Relaxed structures: R-3c GaF3(11-20) on P42/mnm MgF2(101)

2 cells of GaF3(11-20) on 3 of MgF2(101), with [2-201] along [1-1-1]; the film is strained by +4.3% and −1.5% in the plane and −1.7% along its normal. The learned potential PET-MAD placed the film on the substrate, for up to three pairs of terminations. DFT then relaxed up to 6 Å on each side of the interface, with the rest of the substrate held and the rest of the film rigid, and the same atoms of each slab alone.

The interface (192 F, 32 Ga and 48 Mg atoms), relaxed in r2SCAN+rVV10:
272
Lattice="4.5863 5.495 0 -9.1727 5.495 0 0 0 53.76" pbc="T T F"
F -3.678 2.258 7.427
F 0.908 2.258 7.427
F -7.792 5.004 7.426
F -3.205 5.004 7.426
F 1.381 5.004 7.426
F -3.678 7.753 7.427
Mg 0.13 0.723 8.215
Mg -2.424 3.471 8.214
Mg 2.162 3.471 8.214
Mg -4.457 6.218 8.215
Mg 0.13 6.218 8.215
Mg -2.424 8.966 8.214
F -1.399 1.837 8.88
F -5.483 4.585 8.882
F -0.896 4.585 8.882
F 3.69 4.585 8.882
F -5.986 7.332 8.88
F -1.399 7.332 8.88
F -3.196 3.345 10.005
F 1.39 3.345 10.005
F -8.271 6.093 10.005
F -3.684 6.093 10.005
F 0.902 6.093 10.005
F -3.196 8.84 10.005
Mg -2.273 1.75 10.715
Mg -4.607 4.497 10.715
Mg -0.021 4.497 10.715
Mg -6.859 7.245 10.715
Mg -2.273 7.245 10.715
Mg -4.607 9.992 10.715
F -0.897 2.903 11.48
F -5.982 5.651 11.48
F -1.395 5.651 11.48
F 3.191 5.651 11.48
F -5.484 8.398 11.48
F -0.897 8.398 11.48
F 1.388 1.682 12.49
F -3.681 4.429 12.49
F 0.905 4.429 12.49
F -3.198 7.177 12.49
F 1.388 7.177 12.49
F -3.682 9.924 12.49
Mg -4.586 2.84 13.255
Mg 0 2.84 13.255
Mg -6.88 5.588 13.255
Mg -2.293 5.588 13.255
Mg 2.293 5.588 13.255
Mg -4.586 8.335 13.255
F -0.905 1.252 14.019
F -5.975 3.999 14.019
F -1.388 3.999 14.019
F 3.198 3.999 14.019
F -5.491 6.747 14.019
F -0.905 6.747 14.019
F -3.681 2.762 15.016
F 0.905 2.762 15.016
F -7.784 5.51 15.016
F -3.198 5.51 15.016
F 1.388 5.51 15.016
F -3.681 8.257 15.016
Mg 0 1.173 15.781
Mg -2.293 3.921 15.781
Mg 2.293 3.921 15.781
Mg -4.586 6.668 15.781
Mg 0 6.668 15.781
Mg -2.293 9.416 15.781
F -1.388 2.332 16.545
F -5.491 5.08 16.545
F -0.905 5.08 16.545
F 3.682 5.08 16.545
F -5.975 7.827 16.545
F -1.388 7.827 16.545
F 0.905 1.095 17.542
F -3.198 3.842 17.542
F 1.388 3.842 17.542
F -3.682 6.59 17.542
F 0.905 6.59 17.542
F -3.198 9.338 17.542
Mg -2.293 2.254 18.307
Mg -4.586 5.001 18.307
Mg 0 5.001 18.307
Mg -6.88 7.749 18.307
Mg -2.293 7.749 18.307
Mg -4.586 10.496 18.307
F -5.491 3.413 19.072
F -0.905 3.413 19.072
F -5.975 6.16 19.072
F -1.388 6.16 19.072
F 3.198 6.16 19.072
F -5.491 8.908 19.072
F -3.198 2.175 20.068
F 1.388 2.175 20.068
F -3.681 4.923 20.068
F 0.905 4.923 20.068
F -3.198 7.67 20.068
F -3.682 10.418 20.068
Mg -4.586 3.334 20.833
Mg 0 3.334 20.833
Mg -6.88 6.082 20.833
Mg -2.293 6.082 20.833
Mg 2.293 6.082 20.833
Mg -4.586 8.829 20.833
F -0.917 1.761 21.608
F -5.953 4.506 21.63
F -1.38 4.5 21.62
F 3.212 4.51 21.601
F -5.502 7.256 21.639
F -0.927 7.25 21.606
F -3.676 3.227 22.592
F 0.948 3.25 22.579
F -7.799 5.989 22.582
F -3.215 5.992 22.598
F 1.345 5.99 22.585
F -3.651 8.746 22.594
Mg 0.026 1.686 23.352
Mg -6.871 4.432 23.415
Mg -2.327 4.406 23.375
Mg 2.304 4.438 23.355
Mg -4.548 7.176 23.419
Mg -0.047 7.165 23.376
F 3.653 5.635 24.124
F -1.32 2.883 24.157
F -5.519 5.64 24.214
F -0.989 5.597 24.195
F -1.4 8.332 24.19
F -5.881 8.414 24.194
F 1.054 1.571 25.047
F -3.272 4.235 25.104
F 1.335 4.3 25.105
F 0.922 7.003 25.083
F -3.305 9.821 25.126
F -3.609 7.035 25.193
Mg 0.013 0.115 25.869
Mg -2.317 2.645 25.858
Mg 2.321 2.808 25.887
Mg -0.024 5.428 25.888
Mg -4.552 5.452 26.006
Mg -2.314 8.304 26.022
F -1.209 1.339 26.584
F -5.653 4.08 26.661
F -1.256 4.111 26.819
F -5.893 6.787 26.821
F -1.075 6.913 26.846
F -5.55 9.599 26.796
F 0.947 5.65 27.549
F 1.344 2.659 27.559
F -3.372 5.465 27.585
F -3.455 8.335 27.622
F -3.345 2.8 27.696
F -8.133 5.503 27.707
Ga -2.275 4.294 28.462
Ga -6.91 6.842 28.468
Ga 0.013 6.945 28.453
Ga -4.593 9.484 28.475
F -1.142 2.989 29.242
F 3.422 5.281 29.231
F -1.15 5.605 29.175
F -5.72 8.163 29.163
F -5.757 5.601 29.258
F -1.132 8.178 29.263
F 1.081 1.474 29.919
F -3.472 4.258 29.927
F 1.201 6.808 29.91
F -3.414 9.534 29.947
F 1.143 4.14 30.137
F -3.444 6.895 30.155
Ga -0.018 2.781 30.758
Ga -4.597 5.517 30.781
Ga 2.299 5.505 30.751
Ga -2.287 8.265 30.788
F -1.152 1.393 31.376
F -5.736 4.144 31.436
F -1.154 4.015 31.641
F 3.441 4.275 31.639
F -5.747 6.757 31.628
F -1.137 7.029 31.632
F 1.137 2.628 32.268
F -3.445 5.388 32.286
F 1.144 5.658 32.261
F -3.439 8.389 32.293
F -3.444 2.77 32.512
F -8.028 5.514 32.514
Ga -2.298 4.143 33.144
Ga -6.884 6.891 33.144
Ga -0.002 6.889 33.144
Ga -4.588 9.637 33.144
F -1.152 5.516 33.789
F -5.738 8.264 33.789
F -1.141 2.898 34.002
F 3.428 5.388 34.003
F -5.727 5.646 34.002
F -1.159 8.136 34.003
F 1.15 1.517 34.661
F -3.437 4.265 34.661
F 1.135 6.768 34.663
F -3.451 9.516 34.663
F 1.145 4.142 34.871
F -3.442 6.889 34.871
Ga -0.002 2.768 35.518
Ga -4.588 5.516 35.518
Ga 2.288 5.517 35.518
Ga -2.298 8.264 35.518
F -1.152 1.395 36.163
F -5.738 4.142 36.163
F -1.159 4.014 36.377
F 3.446 4.272 36.376
F -5.745 6.762 36.377
F -1.141 7.02 36.376
F 1.135 2.647 37.037
F -3.451 5.395 37.037
F 1.15 5.639 37.035
F -3.437 8.386 37.035
F -3.442 2.768 37.245
F -8.028 5.516 37.245
Ga -2.298 4.143 37.892
Ga -6.884 6.891 37.892
Ga -0.002 6.889 37.892
Ga -4.588 9.637 37.892
F -1.152 5.516 38.537
F -5.738 8.264 38.537
F -1.141 2.898 38.75
F 3.428 5.388 38.751
F -5.727 5.646 38.75
F -1.159 8.136 38.751
F 1.15 1.517 39.409
F -3.437 4.265 39.409
F 1.135 6.768 39.411
F -3.451 9.516 39.411
F 1.145 4.142 39.619
F -3.442 6.889 39.619
Ga -0.002 2.768 40.266
Ga -4.588 5.516 40.266
Ga 2.288 5.517 40.266
Ga -2.298 8.264 40.266
F -1.148 1.393 40.9
F -5.735 4.14 40.9
F -1.158 4.007 41.136
F 3.444 4.279 41.139
F -5.745 6.755 41.136
F -1.143 7.026 41.139
F 1.119 2.631 41.788
F -3.467 5.379 41.788
F 1.169 5.657 41.789
F -3.417 8.404 41.789
F -3.444 2.769 42.062
F -8.03 5.517 42.062
Ga -2.314 4.171 42.653
Ga -6.9 6.919 42.653
Ga 0.014 6.863 42.654
Ga -4.572 9.611 42.654
F -1.149 5.514 43.282
F -5.735 8.262 43.282
F -1.207 2.915 43.496
F 3.492 5.366 43.503
F -5.794 5.662 43.496
F -1.095 8.113 43.503
F 1.145 4.143 44.14
F -3.441 6.891 44.14
F 1.21 1.575 44.251
F -3.376 4.323 44.251
F 1.077 6.713 44.254
F -3.509 9.461 44.254
Ga -0.012 2.817 44.938
Ga 2.299 5.474 44.944
Ga -4.599 5.565 44.938
Ga -2.288 8.222 44.944
F -1.144 1.393 45.541
F -5.731 4.141 45.541
F -0.324 3.828 46.308
F 2.577 4.474 46.327
F -4.91 6.576 46.308
F -2.009 7.221 46.327

The strained slab of R-3c GaF3(11-20) alone (96 F and 32 Ga atoms), relaxed in r2SCAN+rVV10:
128
Lattice="4.5863 5.495 0 -9.1727 5.495 0 0 0 33.6" pbc="T T F"
F 1.972 2.446 7.211
F -2.599 5.183 7.196
F 0.337 5.823 7.227
F -4.266 8.578 7.224
F -3.45 2.768 7.987
F -8.036 5.52 7.992
Ga -2.307 4.186 8.572
Ga 0.006 6.842 8.578
Ga -6.895 6.936 8.577
Ga -4.584 9.594 8.581
F -1.077 2.953 9.261
F 3.36 5.34 9.263
F -5.667 5.695 9.259
F -1.221 8.082 9.263
F -1.158 5.517 9.374
F -5.741 8.266 9.374
F 1.094 1.547 10.025
F -3.49 4.295 10.021
F 1.19 6.745 10.025
F -3.398 9.494 10.027
F 1.14 4.147 10.232
F -3.446 6.894 10.239
Ga -0.02 2.799 10.861
Ga -4.607 5.544 10.859
Ga 2.303 5.493 10.862
Ga -2.283 8.242 10.86
F -1.15 1.398 11.454
F -5.735 4.144 11.456
F -1.179 4.007 11.72
F 3.458 4.281 11.726
F -5.761 6.753 11.723
F -1.126 7.034 11.724
F 1.131 2.632 12.379
F -3.455 5.38 12.376
F 1.16 5.654 12.39
F -3.433 8.399 12.382
F -3.441 2.771 12.609
F -8.03 5.521 12.608
Ga -2.297 4.146 13.242
Ga -6.884 6.893 13.242
Ga -0.001 6.892 13.242
Ga -4.587 9.64 13.242
F -1.151 5.519 13.887
F -5.737 8.266 13.887
F -1.14 2.901 14.1
F 3.429 5.391 14.102
F -5.726 5.649 14.1
F -1.158 8.138 14.102
F 1.151 1.52 14.76
F -3.436 4.268 14.76
F 1.136 6.771 14.761
F -3.45 9.518 14.761
F 1.145 4.144 14.969
F -3.441 6.892 14.969
Ga -0.001 2.771 15.616
Ga -4.587 5.518 15.616
Ga 2.289 5.519 15.616
Ga -2.297 8.267 15.616
F -1.151 1.397 16.261
F -5.737 4.145 16.261
F -1.158 4.017 16.476
F 3.447 4.275 16.474
F -5.744 6.764 16.476
F -1.14 7.022 16.474
F 1.136 2.65 17.135
F -3.45 5.397 17.135
F 1.151 5.641 17.134
F -3.436 8.389 17.134
F -3.441 2.771 17.343
F -8.027 5.518 17.343
Ga -2.297 4.146 17.99
Ga -6.884 6.893 17.99
Ga -0.001 6.892 17.99
Ga -4.587 9.64 17.99
F -1.151 5.519 18.635
F -5.737 8.266 18.635
F -1.14 2.901 18.848
F 3.429 5.391 18.85
F -5.726 5.649 18.848
F -1.158 8.138 18.85
F 1.151 1.52 19.508
F -3.436 4.268 19.508
F 1.136 6.771 19.509
F -3.45 9.518 19.509
F 1.145 4.144 19.717
F -3.441 6.892 19.717
Ga -0.001 2.771 20.364
Ga -4.587 5.518 20.364
Ga 2.289 5.519 20.364
Ga -2.297 8.267 20.364
F -1.147 1.395 20.998
F -5.734 4.143 20.998
F -1.157 4.01 21.234
F 3.445 4.282 21.238
F -5.744 6.757 21.234
F -1.142 7.029 21.238
F 1.12 2.634 21.886
F -3.466 5.381 21.886
F 1.17 5.659 21.887
F -3.416 8.407 21.887
F -3.443 2.772 22.16
F -8.029 5.52 22.16
Ga -2.313 4.174 22.751
Ga -6.899 6.921 22.751
Ga 0.015 6.866 22.753
Ga -4.572 9.613 22.753
F -1.148 5.517 23.381
F -5.734 8.265 23.381
F -1.206 2.917 23.594
F 3.492 5.368 23.601
F -5.793 5.665 23.594
F -1.094 8.116 23.601
F 1.146 4.146 24.238
F -3.44 6.894 24.238
F 1.211 1.578 24.349
F -3.375 4.326 24.349
F 1.078 6.716 24.352
F -3.509 9.463 24.352
Ga -0.012 2.82 25.037
Ga 2.299 5.477 25.043
Ga -4.598 5.568 25.037
Ga -2.287 8.224 25.043
F -1.143 1.396 25.64
F -5.73 4.143 25.64
F -0.323 3.831 26.406
F 2.578 4.476 26.425
F -4.91 6.579 26.406
F -2.009 7.224 26.425
